Relaxed point defects in BaTa2Se4 (Pbcm)

Each is one defect in a periodic cell, named by the atoms that it adds and removes. Nearby atoms may have rearranged, and its site needn't be the most stable one. Unless it was free, the lattice is the bulk crystal's, which may come from another functional.

Se in place of one Ba atom (Ba15Se65Ta32, charge -3, atomic moments summing to 0.7 μB), relaxed in r2SCAN:
112
Lattice="0 0 -14.092 12.2405 0 -7.046 0 -16.3035 0" pbc="T T T"
Se 9.222 -13.618 -19.376
Ta 11.2 -12.02 -19.381
Ba 11.122 -8.11 -19.38
Se 9.253 -2.672 -19.383
Se 10.758 -0.037 -19.38
Ta 8.157 -12.129 -17.599
Se 6.127 -5.736 -17.597
Ta 10.24 -4.22 -17.616
Se 6.189 -2.457 -17.627
Ba 11.288 -16.294 -16.312
Se 9.171 -13.848 -15.895
Ta 5.091 -12.253 -15.868
Ta 11.227 -12.187 -15.876
Se 3.157 -10.571 -15.884
Ba 7.286 -8.189 -15.877
Se 3.188 -5.744 -15.861
Ta 7.215 -4.114 -15.858
Se 9.226 -2.488 -15.901
Ba 4.902 -0.016 -15.908
Se 9.245 -10.554 -15.81
Se 9.262 -5.791 -15.812
Se 6.1 -13.877 -14.087
Se 12.227 -13.852 -14.131
Ta 8.172 -12.239 -14.105
Ta 2.069 -12.132 -14.093
Se 6.12 -10.612 -14.099
Se 12.235 -10.577 -14.076
Se 0.076 -5.836 -14.124
Se 6.17 -5.701 -14.087
Ta 4.1 -4.085 -14.065
Ta 10.224 -4.1 -14.093
Se 0.053 -2.617 -14.058
Se 6.156 -2.433 -14.124
Se 0.026 -13.688 -14
Ba 7.326 -16.293 -12.332
Se 9.238 -13.861 -12.329
Se 3.018 -13.818 -12.332
Ta 5.047 -12.209 -12.335
Ta 11.21 -12.21 -12.335
Se 9.112 -10.6 -12.331
Se 3.038 -10.496 -12.333
Ba 5.053 -8.137 -12.333
Ba 11.014 -8.138 -12.332
Se 3.087 -5.774 -12.336
Se 9.133 -5.705 -12.336
Ta 1.086 -4.188 -12.332
Ta 7.187 -4.038 -12.332
Se 3.055 -2.447 -12.335
Se 9.281 -2.432 -12.335
Se 0.025 -13.686 -10.663
Se 6.102 -13.877 -10.576
Ta 8.173 -12.239 -10.561
Ta 2.069 -12.133 -10.578
Se 6.119 -10.612 -10.564
Se 12.234 -10.576 -10.588
Se 6.172 -5.701 -10.583
Ta 4.101 -4.086 -10.6
Ta 10.225 -4.1 -10.573
Se 0.053 -2.616 -10.611
Se 12.229 -13.851 -10.533
Se 0.02 -10.468 -10.53
Se 0.076 -5.837 -10.545
Se 6.155 -2.433 -10.546
Se 9.245 -10.555 -8.851
Se 9.262 -5.79 -8.857
Se 2.988 -13.843 -8.835
Se 9.172 -13.848 -8.766
Ta 5.091 -12.252 -8.801
Ta 11.228 -12.187 -8.792
Se 3.155 -10.572 -8.779
Ba 7.287 -8.189 -8.789
Se 3.187 -5.744 -8.808
Ta 1.073 -4.17 -8.805
Ta 7.214 -4.114 -8.806
Se 3.021 -2.483 -8.829
Se 9.227 -2.489 -8.771
Ba 4.901 -0.018 -8.757
Ba 1.247 -8.176 -8.72
Ba 11.29 -16.294 -8.357
Ta 8.156 -12.13 -7.068
Se 6.073 -10.568 -7.054
Se 6.127 -5.735 -7.073
Se 0.025 -2.452 -7.109
Se 6.147 -13.849 -7.017
Ta 2.045 -12.212 -7.05
Se 0.037 -5.731 -7.01
Ta 10.24 -4.222 -7.048
Ta 4.106 -4.072 -7.043
Se 6.191 -2.456 -7.042
Ba 1.044 -16.286 -5.287
Ba 7.667 -16.295 -5.286
Se 3.089 -13.864 -5.285
Ta 5.068 -12.195 -5.29
Se 2.994 -10.563 -5.286
Se 9.062 -10.426 -5.286
Ba 4.94 -8.108 -5.288
Se 9.092 -5.854 -5.289
Se 3.02 -5.687 -5.291
Ta 7.15 -4.151 -5.286
Ta 1.053 -4.037 -5.286
Se 3.129 -2.396 -5.29
Se 6.146 -13.848 -3.556
Se 0.039 -5.731 -3.567
Ta 2.045 -12.211 -3.526
Se 6.072 -10.567 -3.519
Ta 4.104 -4.072 -3.531
Se 0.025 -2.453 -3.469
Ba 1.249 -8.177 -1.855
Ta 1.076 -4.169 -1.767
Se 3.023 -2.481 -1.751
Se 2.988 -13.843 -1.738
Se 0.02 -10.468 -0.042

Se in place of one Ta atom (Ba16Se65Ta31, charge +1), loosely relaxed in r2SCAN:
112
Lattice="0 0 -14.092 12.2405 0 -7.046 0 -16.3035 0" pbc="T T T"
Ta 11.035 -12.203 -19.419
Ba 11.019 -8.124 -19.354
Se 9.249 -2.417 -19.357
Se 12.23 -13.832 -17.666
Se 6.215 -10.641 -17.663
Ta 8.208 -12.273 -17.628
Se 6.147 -5.709 -17.601
Ta 10.206 -4.068 -17.593
Se 6.15 -2.468 -17.598
Ta 4.936 -12.208 -16.029
Ta 11.178 -12.268 -15.852
Se 9.208 -10.617 -15.857
Ba 11.079 -0.043 -15.875
Se 9.099 -13.91 -15.825
Ba 7.259 -8.164 -15.801
Se 3.119 -5.727 -15.828
Se 9.255 -5.737 -15.838
Ta 7.175 -4.114 -15.823
Se 9.135 -2.451 -15.828
Ba 5.097 -0.153 -15.796
Se 2.537 -12.265 -14.928
Se 12.192 -13.867 -14.058
Se 6.019 -13.807 -14.104
Ta 8.143 -12.233 -14.092
Se 6.03 -10.66 -14.099
Se 12.191 -10.577 -14.116
Se 6.131 -5.721 -14.051
Ta 4.08 -4.077 -14.07
Ta 10.207 -4.081 -14.069
Se 0.011 -2.428 -14.088
Se 0.011 -5.689 -14.048
Se 6.159 -2.479 -14.05
Ba 1.206 -16.246 -12.391
Ba 7.296 -16.284 -12.338
Se 9.224 -13.842 -12.32
Ta 11.182 -12.174 -12.333
Se 3.014 -10.668 -12.269
Se 9.093 -10.555 -12.346
Ba 4.861 -8.162 -12.326
Ba 11.086 -8.116 -12.282
Se 3.004 -5.693 -12.313
Se 9.148 -5.715 -12.312
Ta 7.182 -4.073 -12.297
Ta 1.048 -4.033 -12.312
Se 3.135 -2.417 -12.309
Se 9.253 -2.429 -12.306
Se 3.22 -13.952 -12.158
Ta 5.11 -12.236 -12.208
Ta 8.148 -12.209 -10.565
Se 0.003 -10.664 -10.6
Se 0.014 -5.7 -10.573
Se 6.125 -5.728 -10.568
Se 0.025 -2.43 -10.553
Se 6.166 -13.881 -10.523
Ta 2.14 -12.268 -10.472
Se 6.117 -10.566 -10.523
Ta 4.083 -4.078 -10.548
Ta 10.206 -4.082 -10.545
Se 6.151 -2.46 -10.548
Ba 4.922 -0.065 -8.861
Se 9.05 -13.891 -8.824
Ta 5.075 -12.256 -8.806
Ta 11.056 -12.243 -8.788
Se 3.117 -10.59 -8.778
Se 9.152 -10.57 -8.807
Ba 1.165 -8.155 -8.832
Ba 7.259 -8.116 -8.765
Se 3.123 -5.732 -8.791
Se 9.258 -5.735 -8.782
Ta 1.04 -4.102 -8.792
Ta 7.163 -4.123 -8.788
Se 3.005 -2.459 -8.789
Se 9.123 -2.46 -8.792
Ba 11.027 -0.019 -8.804
Se 3.009 -13.915 -8.729
Se 12.085 -13.858 -7.055
Ta 1.988 -12.226 -7.093
Se 6.09 -10.581 -7.057
Se 6.128 -2.456 -7.056
Se 6.088 -13.884 -7.046
Ta 8.132 -12.236 -7.05
Se 12.071 -10.576 -7.036
Se 0.022 -5.711 -7.017
Se 6.119 -5.719 -7.001
Ta 4.076 -4.081 -7.026
Ta 10.201 -4.068 -7.023
Se 0.017 -2.438 -7.037
Se 2.995 -10.581 -5.403
Se 9.168 -13.913 -5.303
Se 3.08 -13.813 -5.333
Ta 5.084 -12.208 -5.319
Se 9.041 -10.564 -5.282
Se 3.005 -5.695 -5.266
Se 9.133 -5.692 -5.265
Ta 7.169 -4.052 -5.273
Ta 1.046 -4.044 -5.26
Se 3.136 -2.424 -5.264
Ba 7.249 -0.04 -5.308
Ba 4.887 -8.132 -5.157
Ba 1.183 -0.002 -5.233
Se 6.121 -13.872 -3.558
Se 0.018 -13.759 -3.49
Ta 2.227 -12.133 -3.505
Se 0 -10.606 -3.455
Se 0.03 -5.704 -3.501
Ta 4.081 -4.081 -3.496
Se 0.014 -2.442 -3.488
Se 3.464 -9.995 -2.237
Se 3.06 -14.201 -2.128
Ta 1.052 -4.091 -1.731
Se 3.021 -2.439 -1.743
Ba 1.117 -8.168 -1.648

Se in place of one Ta atom (Ba16Se65Ta31, charge -1), relaxed in r2SCAN:
112
Lattice="0 0 -14.092 12.2405 0 -7.046 0 -16.3035 0" pbc="T T T"
Se 9.214 -13.874 -19.383
Ta 11.119 -12.173 -19.393
Ba 11.142 -8.146 -19.392
Se 9.296 -2.425 -19.362
Se 12.219 -13.816 -17.662
Ta 8.13 -12.251 -17.65
Se 6.173 -5.727 -17.628
Ta 10.243 -4.086 -17.604
Se 6.182 -2.452 -17.585
Se 12.014 -10.561 -17.543
Ba 4.945 -16.283 -15.862
Se 9.099 -13.938 -15.915
Ta 5.111 -12.275 -15.912
Ta 11.147 -12.287 -15.857
Se 9.19 -10.644 -15.87
Se 3.169 -5.734 -15.853
Ba 11.078 -0.04 -15.882
Ba 7.29 -8.208 -15.843
Se 9.285 -5.757 -15.85
Ta 7.199 -4.134 -15.837
Se 3.062 -2.456 -15.848
Se 9.165 -2.476 -15.841
Ta 8.139 -12.287 -14.171
Ta 1.821 -12.033 -14.18
Se 6.08 -13.885 -14.125
Se 6.114 -10.664 -14.146
Se 12.203 -10.599 -14.133
Se 0.059 -5.691 -14.073
Se 6.159 -5.749 -14.051
Ta 4.128 -4.089 -14.084
Ta 10.239 -4.1 -14.083
Se 6.173 -2.463 -14.109
Se 0.077 -2.433 -14.086
Se 2.915 -13.58 -12.492
Se 2.195 -9.805 -12.519
Ba 7.283 -16.27 -12.372
Se 9.255 -13.899 -12.385
Ta 11.203 -12.232 -12.363
Se 9.098 -10.658 -12.363
Ba 1.266 -16.267 -12.314
Ba 4.903 -8.377 -12.286
Ba 11.058 -8.159 -12.326
Se 3.089 -5.721 -12.326
Se 9.167 -5.713 -12.32
Ta 1.113 -4.055 -12.323
Ta 7.194 -4.067 -12.318
Se 3.191 -2.426 -12.321
Se 9.276 -2.435 -12.331
Se 4.435 -11.953 -11.447
Ta 1.885 -12 -10.687
Se 12.213 -10.597 -10.585
Se 6.174 -5.751 -10.578
Se 0.057 -5.71 -10.588
Ta 4.134 -4.094 -10.562
Ta 10.252 -4.082 -10.568
Se 0.066 -2.449 -10.56
Ta 8.243 -12.335 -10.531
Se 6.172 -2.453 -10.545
Se 6.346 -14.145 -10.361
Se 6.362 -10.563 -10.43
Se 2.955 -13.805 -8.957
Ta 11.156 -12.309 -8.87
Ba 1.221 -8.184 -8.889
Ta 5.168 -12.297 -8.835
Se 9.212 -10.665 -8.817
Se 3.154 -10.563 -8.815
Se 3.171 -5.744 -8.8
Se 9.311 -5.72 -8.802
Ta 1.083 -4.122 -8.802
Ta 7.206 -4.119 -8.807
Se 3.044 -2.476 -8.81
Se 9.172 -2.458 -8.81
Ba 11.109 -0.055 -8.815
Ba 4.896 -0.004 -8.765
Se 9.153 -13.951 -8.748
Ba 7.392 -8.13 -8.692
Se 11.953 -10.589 -7.187
Se 0.004 -13.887 -7.072
Ta 2.021 -12.218 -7.102
Se 6.094 -10.615 -7.06
Se 0.046 -2.461 -7.062
Se 6.178 -2.454 -7.06
Se 6.075 -13.89 -7.003
Se 12.18 -13.842 -7.041
Ta 8.134 -12.264 -7.044
Se 0.057 -5.739 -7.033
Se 6.172 -5.707 -7.018
Ta 4.119 -4.083 -7.038
Ta 10.252 -4.066 -7.036
Se 3.076 -13.854 -5.34
Ta 5.046 -12.208 -5.31
Se 2.963 -10.575 -5.328
Se 9.052 -10.558 -5.305
Ba 4.924 -8.141 -5.294
Se 3.048 -5.702 -5.279
Se 9.183 -5.707 -5.287
Ta 1.081 -4.062 -5.281
Ta 7.211 -4.052 -5.271
Se 3.168 -2.428 -5.28
Ba 1.195 -0.014 -5.31
Ba 7.329 -0.014 -5.298
Se 0.003 -13.904 -3.577
Se 6.074 -13.886 -3.594
Ta 2.024 -12.228 -3.563
Se 6.096 -10.599 -3.559
Se 0.065 -5.733 -3.522
Ta 4.126 -4.081 -3.516
Se 0.062 -2.452 -3.515
Se 3.137 -10.595 -1.828
Ta 1.092 -4.103 -1.757
Se 2.961 -13.803 -1.731
Ba 1.243 -8.199 -1.618

Se in place of one Ta atom (Ba16Se65Ta31, charge -3, atomic moments summing to 1.3 μB), relaxed in r2SCAN:
112
Lattice="0 0 -14.092 12.2405 0 -7.046 0 -16.3035 0" pbc="T T T"
Se 12.203 -2.42 -21.092
Ta 11.08 -12.206 -19.407
Ba 10.997 -8.175 -19.42
Se 9.26 -2.423 -19.362
Se 9.123 -5.699 -19.331
Se 12.212 -13.869 -17.661
Ta 8.139 -12.37 -17.628
Se 12.196 -10.645 -17.614
Se 6.153 -5.642 -17.594
Ta 10.215 -4.058 -17.587
Se 6.162 -2.418 -17.61
Se 6.101 -10.779 -17.549
Ta 5.003 -12.509 -15.967
Se 9.165 -10.732 -15.856
Se 4.385 -8.321 -15.912
Ba 11.15 -0.043 -15.854
Se 9.117 -13.999 -15.849
Ta 11.174 -12.316 -15.848
Ba 7.369 -8.188 -15.801
Se 9.254 -5.692 -15.828
Se 3.024 -5.564 -15.819
Ta 7.178 -4.059 -15.822
Se 9.161 -2.421 -15.817
Ba 5.042 -0.098 -15.839
Se 2.897 -11.175 -15.707
Se 6.037 -10.826 -14.163
Se 12.207 -13.906 -14.059
Ta 8.128 -12.357 -14.091
Se 12.175 -10.602 -14.102
Se 0.023 -5.713 -14.074
Se 6.135 -5.658 -14.068
Ta 10.215 -4.072 -14.054
Ta 4.066 -4.023 -14.066
Se 6.045 -13.975 -14.045
Se 6.156 -2.431 -14.042
Ba 4.831 -8.26 -12.646
Ba 1.2 -16.199 -12.45
Se 9.067 -10.612 -12.389
Se 9.219 -13.906 -12.304
Ta 11.161 -12.228 -12.335
Se 2.98 -10.703 -12.291
Se 3.021 -5.691 -12.325
Se 9.133 -5.725 -12.319
Ta 7.169 -4.057 -12.294
Ta 1.041 -4.047 -12.313
Se 3.114 -2.403 -12.279
Se 9.251 -2.439 -12.285
Ba 7.293 -0.006 -12.277
Se 3.184 -13.98 -12.165
Ta 5.073 -12.29 -12.237
Ba 11.061 -8.173 -12.205
Se 12.13 -13.872 -10.55
Ta 8.13 -12.236 -10.579
Se 6.086 -10.589 -10.574
Se 6.097 -5.754 -10.602
Se 0.005 -5.719 -10.578
Se 6.139 -13.894 -10.515
Ta 2.07 -12.263 -10.499
Se 12.238 -10.678 -10.521
Ta 4.068 -4.088 -10.538
Ta 10.187 -4.11 -10.531
Se 6.13 -2.472 -10.523
Se 0.039 -2.438 -10.55
Se 12.195 -2.427 -10.543
Ba 4.849 -0.038 -8.869
Se 2.972 -13.895 -8.754
Se 9.038 -13.897 -8.817
Ta 5.055 -12.259 -8.804
Ta 11.063 -12.255 -8.777
Se 3.088 -10.602 -8.76
Se 9.129 -10.582 -8.819
Ba 1.155 -8.198 -8.832
Ba 7.142 -8.175 -8.778
Se 3.109 -5.75 -8.781
Se 9.22 -5.782 -8.775
Ta 7.137 -4.155 -8.787
Ta 1.027 -4.121 -8.778
Se 2.99 -2.479 -8.775
Se 9.103 -2.488 -8.782
Ba 11.012 -0.003 -8.731
Se 6.084 -13.903 -7.075
Se 12.179 -13.813 -7.07
Ta 1.996 -12.244 -7.05
Se 6.109 -2.464 -7.076
Ta 8.115 -12.247 -7.043
Se 6.058 -10.612 -7.009
Se 12.063 -10.551 -7.046
Se 0.013 -5.734 -6.987
Se 6.106 -5.741 -6.969
Ta 4.065 -4.095 -7.017
Ta 10.187 -4.1 -7.02
Se 0.031 -2.443 -7.012
Se 3.116 -13.937 -5.427
Ba 7.291 -0.038 -5.388
Se 9.202 -13.929 -5.326
Ta 5.071 -12.296 -5.29
Se 2.99 -10.65 -5.263
Ta 7.169 -4.031 -5.275
Se 3.122 -2.418 -5.275
Se 9.01 -10.608 -5.23
Se 3.021 -5.691 -5.224
Ta 1.038 -4.052 -5.236
Ba 1.208 -16.28 -5.122
Ba 4.896 -8.193 -4.959
Se 6.123 -14.037 -3.614
Ta 2.063 -12.41 -3.612
Se 0.031 -5.716 -3.466
Ta 4.073 -4.021 -3.476
Se 2.959 -14.313 -2.063
Ba 1.394 -8.321 -1.68
Ta 0.989 -4.014 -1.721
Se 2.974 -2.362 -1.726

Se in place of one Ta atom (Ba16Se65Ta31, charge -5), loosely relaxed in r2SCAN:
112
Lattice="0 0 -14.092 12.2405 0 -7.046 0 -16.3035 0" pbc="T T T"
Se 12.229 -5.758 -21.119
Ta 11.122 -12.16 -19.394
Ba 11.036 -8.157 -19.354
Se 9.223 -2.401 -19.395
Se 6.347 -10.546 -17.72
Ta 8.243 -12.247 -17.623
Se 6.172 -5.684 -17.592
Se 12.225 -5.694 -17.608
Ta 10.184 -4.04 -17.606
Se 6.084 -13.756 -17.547
Se 6.073 -2.414 -17.549
Ta 11.267 -12.267 -15.873
Ta 5.286 -11.892 -15.852
Se 9.311 -10.601 -15.862
Se 4.091 -9.26 -15.865
Ba 11.22 -0.003 -15.859
Ba 4.537 -15.951 -15.79
Se 9.195 -13.911 -15.848
Ba 7.242 -8.2 -15.799
Se 3.109 -5.776 -15.841
Se 9.232 -5.697 -15.845
Ta 7.162 -4.066 -15.823
Se 3.08 -2.568 -15.845
Se 9.137 -2.391 -15.84
Se 2.96 -12.848 -15.574
Se 6.145 -13.758 -14.145
Ta 8.274 -12.235 -14.073
Se 6.139 -5.707 -14.063
Se 12.235 -5.695 -14.098
Ta 4.07 -4.131 -14.068
Ta 10.184 -4.049 -14.078
Se 6.068 -2.412 -14.118
Se 6.341 -10.582 -13.934
Ba 1.21 -16.163 -12.698
Ba 4.677 -8.298 -12.596
Ba 7.248 -16.218 -12.442
Se 3.027 -10.899 -12.425
Se 9.097 -5.709 -12.354
Se 9.271 -13.837 -12.272
Ta 11.216 -12.145 -12.32
Se 9.167 -10.531 -12.331
Ba 11.076 -8.104 -12.349
Se 2.975 -5.714 -12.283
Ta 1.005 -4.068 -12.336
Ta 7.14 -4.031 -12.339
Se 3.079 -2.439 -12.347
Se 9.224 -2.411 -12.295
Ta 5.195 -12.255 -12.246
Se 3.379 -14.143 -12.083
Se 0.047 -13.867 -10.641
Se 12.168 -13.763 -10.559
Se 0.096 -10.638 -10.601
Se 12.239 -10.511 -10.556
Se 6.078 -5.718 -10.627
Ta 4.055 -4.056 -10.562
Ta 10.165 -4.134 -10.565
Se 0.015 -2.409 -10.602
Se 6.122 -2.429 -10.571
Se 6.251 -13.842 -10.494
Ta 2.175 -12.314 -10.51
Ta 8.187 -12.142 -10.544
Se 6.103 -10.55 -10.548
Se 12.195 -2.516 -10.508
Ba 4.927 -16.288 -8.897
Ba 10.892 -16.249 -8.76
Se 9.074 -13.773 -8.793
Ta 5.097 -12.238 -8.779
Ta 11.122 -12.16 -8.826
Se 3.131 -10.589 -8.794
Se 9.179 -10.486 -8.78
Ba 1.2 -8.178 -8.831
Ba 7.148 -8.141 -8.823
Se 9.184 -5.772 -8.797
Se 3.101 -5.699 -8.801
Ta 1.021 -4.066 -8.803
Ta 7.109 -4.123 -8.806
Se 9.106 -2.516 -8.806
Se 2.998 -2.419 -8.796
Se 3.032 -13.894 -8.684
Se 12.092 -13.745 -7.058
Se 0.018 -10.573 -7.079
Se 12.199 -2.504 -7.084
Se 6.114 -2.411 -7.054
Se 0.025 -13.854 -6.992
Se 6.109 -13.838 -6.99
Ta 2.074 -12.202 -7.022
Ta 8.143 -12.169 -7.015
Se 6.084 -10.538 -7.033
Se 12.16 -10.526 -7.029
Se 6.094 -5.707 -6.99
Ta 4.06 -4.059 -7.035
Ta 10.163 -4.123 -7.029
Se 0.014 -2.418 -7.003
Se 9.21 -13.875 -5.301
Ta 5.085 -12.142 -5.274
Se 2.993 -10.529 -5.279
Se 9.102 -10.538 -5.259
Se 2.98 -5.717 -5.312
Ta 1.009 -4.075 -5.254
Ta 7.139 -4.016 -5.259
Se 3.094 -2.446 -5.25
Ba 7.223 -16.258 -5.155
Se 3.13 -13.844 -5.248
Se 9.098 -5.696 -5.246
Ba 1.184 -16.26 -4.959
Ba 4.877 -8.13 -5.018
Ta 1.982 -12.213 -3.63
Se 0.001 -5.769 -3.504
Ta 4.077 -4.134 -3.517
Se 1.627 -16.05 -1.795
Ba 1.22 -8.295 -1.68
Ta 1.045 -4.147 -1.743

Se in place of one Ta atom (Ba16Se65Ta31, charge -7), loosely relaxed in r2SCAN:
112
Lattice="0 0 -14.092 12.2405 0 -7.046 0 -16.3035 0" pbc="T T T"
Ta 11.051 -12.169 -19.388
Ba 11.003 -8.197 -19.405
Se 9.258 -2.398 -19.398
Se 6.13 -13.976 -17.601
Ta 8.197 -12.349 -17.638
Se 6.216 -10.705 -17.584
Se 12.22 -10.627 -17.618
Se 6.175 -5.65 -17.618
Ta 10.225 -4.027 -17.62
Se 6.118 -2.396 -17.595
Ba 11.231 -16.297 -15.903
Ta 5.193 -12.296 -15.886
Ta 11.216 -12.3 -15.851
Se 9.224 -10.703 -15.853
Se 4.45 -8.384 -15.895
Se 9.268 -5.663 -15.861
Ta 7.189 -4.04 -15.851
Ba 4.838 -16.243 -15.836
Se 9.156 -13.977 -15.827
Ba 7.426 -8.188 -15.819
Se 9.178 -2.383 -15.843
Se 2.849 -11.692 -15.474
Ta 8.133 -12.301 -14.081
Se 6.136 -10.694 -14.094
Se 12.23 -10.584 -14.098
Se 0.022 -5.745 -14.097
Se 6.172 -5.651 -14.097
Ta 4.075 -4.075 -14.093
Ta 10.22 -4.054 -14.078
Se 6.127 -2.406 -14.096
Se 6.022 -13.906 -14.04
Se 12.211 -13.89 -14.046
Ba 1.303 -16.113 -12.698
Ba 4.911 -8.218 -12.611
Ta 11.109 -12.179 -12.362
Se 9.052 -10.55 -12.368
Se 9.136 -5.722 -12.356
Ba 7.286 -16.262 -12.33
Se 9.175 -13.858 -12.312
Se 3.023 -5.709 -12.328
Ta 1.045 -4.059 -12.347
Ta 7.177 -4.033 -12.326
Se 3.118 -2.42 -12.327
Se 9.257 -2.422 -12.304
Se 3.161 -13.838 -12.213
Ta 5.111 -12.192 -12.237
Se 3.009 -10.558 -12.222
Ba 11.095 -8.19 -12.223
Se 11.951 -13.863 -10.657
Se 0.022 -13.84 -10.642
Ta 8.11 -12.199 -10.556
Se 0.008 -5.699 -10.598
Se 6.12 -5.73 -10.61
Ta 4.078 -4.076 -10.564
Ta 10.191 -4.124 -10.562
Se 12.202 -2.474 -10.552
Se 0.062 -2.413 -10.603
Se 6.117 -13.86 -10.528
Ta 2.099 -12.201 -10.452
Se 12.231 -10.687 -10.537
Se 6.078 -10.548 -10.514
Se 6.135 -2.444 -10.549
Ba 1.185 -8.221 -8.904
Ba 4.887 -16.296 -8.848
Ba 11.097 -16.231 -8.763
Se 9.012 -13.891 -8.815
Ta 5.035 -12.256 -8.775
Ta 11.045 -12.259 -8.819
Se 9.135 -10.559 -8.795
Se 9.212 -5.774 -8.795
Se 3.114 -5.728 -8.805
Ta 1.035 -4.096 -8.808
Ta 7.148 -4.125 -8.8
Se 3.006 -2.452 -8.803
Se 9.138 -2.478 -8.812
Se 2.964 -13.901 -8.73
Se 3.109 -10.576 -8.654
Ba 7.147 -8.185 -8.733
Se 6.12 -2.43 -7.074
Se 6.086 -13.885 -7.032
Se 12.13 -13.759 -7.043
Ta 2.045 -12.262 -6.974
Ta 8.137 -12.242 -7.012
Se 6.055 -10.626 -6.971
Se 12.071 -10.543 -7.033
Se 0.01 -5.736 -7.036
Se 6.112 -5.714 -6.978
Ta 4.072 -4.076 -7.039
Ta 10.194 -4.101 -7.043
Se 0.039 -2.435 -7.028
Se 12.216 -2.444 -7.042
Ba 7.274 -16.277 -5.307
Se 3.145 -13.979 -5.312
Se 9.23 -13.945 -5.314
Se 3.025 -5.711 -5.275
Se 9.128 -5.681 -5.256
Ta 1.032 -4.079 -5.262
Ta 7.17 -4.007 -5.278
Se 3.105 -2.439 -5.275
Ta 5.087 -12.29 -5.216
Se 9.007 -10.568 -5.231
Se 2.962 -10.711 -5.081
Ba 1.18 -16.256 -5.04
Ba 4.872 -8.231 -4.953
Ta 1.899 -12.549 -3.552
Se 0.034 -5.755 -3.483
Ta 4.073 -4.073 -3.496
Se 2.014 -15.376 -2.044
Se 3.01 -5.647 -1.748
Ta 1.002 -4.058 -1.744
Se 3.017 -2.459 -1.743
Ba 1.507 -8.586 -1.645

Se in place of one Ta atom (Ba16Se65Ta31, charge -2, atomic moments summing to 0.7 μB), relaxed in r2SCAN:
112
Lattice="0 0 -14.092 12.2405 0 -7.046 0 -16.3035 0" pbc="T T T"
Se 12.202 -2.424 -21.095
Ta 11.041 -12.198 -19.427
Ba 10.993 -8.143 -19.414
Se 9.257 -2.423 -19.362
Se 9.116 -5.697 -19.33
Se 12.227 -13.849 -17.691
Ta 8.142 -12.36 -17.627
Se 12.217 -10.661 -17.641
Se 6.149 -5.644 -17.59
Ta 10.212 -4.058 -17.587
Se 6.16 -2.423 -17.605
Se 6.094 -10.778 -17.541
Se 9.131 -13.988 -15.857
Ta 5.007 -12.505 -15.931
Ta 11.192 -12.311 -15.858
Se 9.176 -10.727 -15.857
Se 4.358 -8.349 -15.901
Ba 11.151 -0.056 -15.868
Ba 7.358 -8.182 -15.802
Se 9.254 -5.696 -15.829
Se 3.029 -5.566 -15.821
Ta 7.177 -4.063 -15.819
Se 9.158 -2.423 -15.817
Ba 5.036 -0.108 -15.841
Se 2.879 -11.135 -15.713
Se 6.054 -10.82 -14.159
Se 6.074 -13.989 -14.055
Se 12.211 -13.908 -14.065
Ta 8.139 -12.357 -14.091
Se 12.179 -10.599 -14.107
Se 0.02 -5.711 -14.074
Se 6.132 -5.663 -14.066
Ta 10.212 -4.074 -14.055
Ta 4.065 -4.026 -14.065
Se 6.154 -2.435 -14.043
Ba 4.81 -8.255 -12.643
Ba 1.208 -16.219 -12.461
Se 9.077 -10.615 -12.388
Se 9.23 -13.909 -12.302
Ta 5.099 -12.311 -12.256
Ta 11.172 -12.23 -12.342
Se 2.979 -10.758 -12.308
Se 3.017 -5.692 -12.324
Se 9.13 -5.725 -12.319
Ta 7.168 -4.059 -12.295
Ta 1.04 -4.048 -12.314
Se 3.115 -2.407 -12.279
Se 9.251 -2.443 -12.286
Ba 7.298 -0.022 -12.274
Ba 11.056 -8.157 -12.21
Se 3.207 -14.006 -12.139
Ta 8.136 -12.237 -10.58
Se 6.086 -10.597 -10.581
Se 6.094 -5.755 -10.604
Se 0.004 -5.718 -10.576
Se 0.039 -2.44 -10.552
Se 6.149 -13.901 -10.511
Se 12.146 -13.86 -10.543
Ta 2.124 -12.276 -10.487
Se 12.235 -10.676 -10.524
Ta 4.067 -4.09 -10.538
Ta 10.185 -4.112 -10.532
Se 6.129 -2.476 -10.524
Se 12.195 -2.431 -10.543
Ba 4.858 -0.056 -8.866
Se 9.04 -13.895 -8.815
Ta 5.062 -12.261 -8.801
Ta 11.05 -12.247 -8.787
Se 9.123 -10.575 -8.825
Ba 1.153 -8.181 -8.827
Ba 7.133 -8.161 -8.784
Se 3.109 -5.751 -8.78
Se 9.22 -5.784 -8.774
Ta 7.135 -4.159 -8.788
Ta 1.027 -4.122 -8.778
Se 2.988 -2.48 -8.776
Se 9.098 -2.491 -8.783
Se 2.987 -13.902 -8.729
Se 3.096 -10.603 -8.75
Ba 11.008 -0.022 -8.74
Se 6.09 -13.899 -7.067
Se 12.156 -13.805 -7.069
Se 6.109 -2.468 -7.075
Ta 1.992 -12.244 -7.042
Ta 8.12 -12.242 -7.043
Se 6.06 -10.609 -7.007
Se 12.03 -10.544 -7.048
Se 0.012 -5.732 -6.988
Se 6.104 -5.74 -6.968
Ta 4.064 -4.095 -7.017
Ta 10.184 -4.1 -7.02
Se 0.027 -2.444 -7.014
Se 3.115 -13.938 -5.411
Ba 7.276 -0.053 -5.374
Se 9.184 -13.929 -5.326
Ta 5.064 -12.291 -5.286
Se 2.992 -10.639 -5.268
Ta 7.165 -4.032 -5.273
Se 3.122 -2.417 -5.276
Se 8.995 -10.593 -5.23
Se 3.018 -5.69 -5.226
Ta 1.038 -4.05 -5.238
Ba 1.2 -16.295 -5.129
Ba 4.897 -8.178 -4.961
Se 6.118 -14.02 -3.6
Ta 2.085 -12.388 -3.605
Se 0.029 -5.714 -3.47
Ta 4.07 -4.022 -3.477
Se 2.967 -14.287 -2.032
Ba 1.367 -8.282 -1.692
Ta 0.989 -4.018 -1.723
Se 2.972 -2.366 -1.725
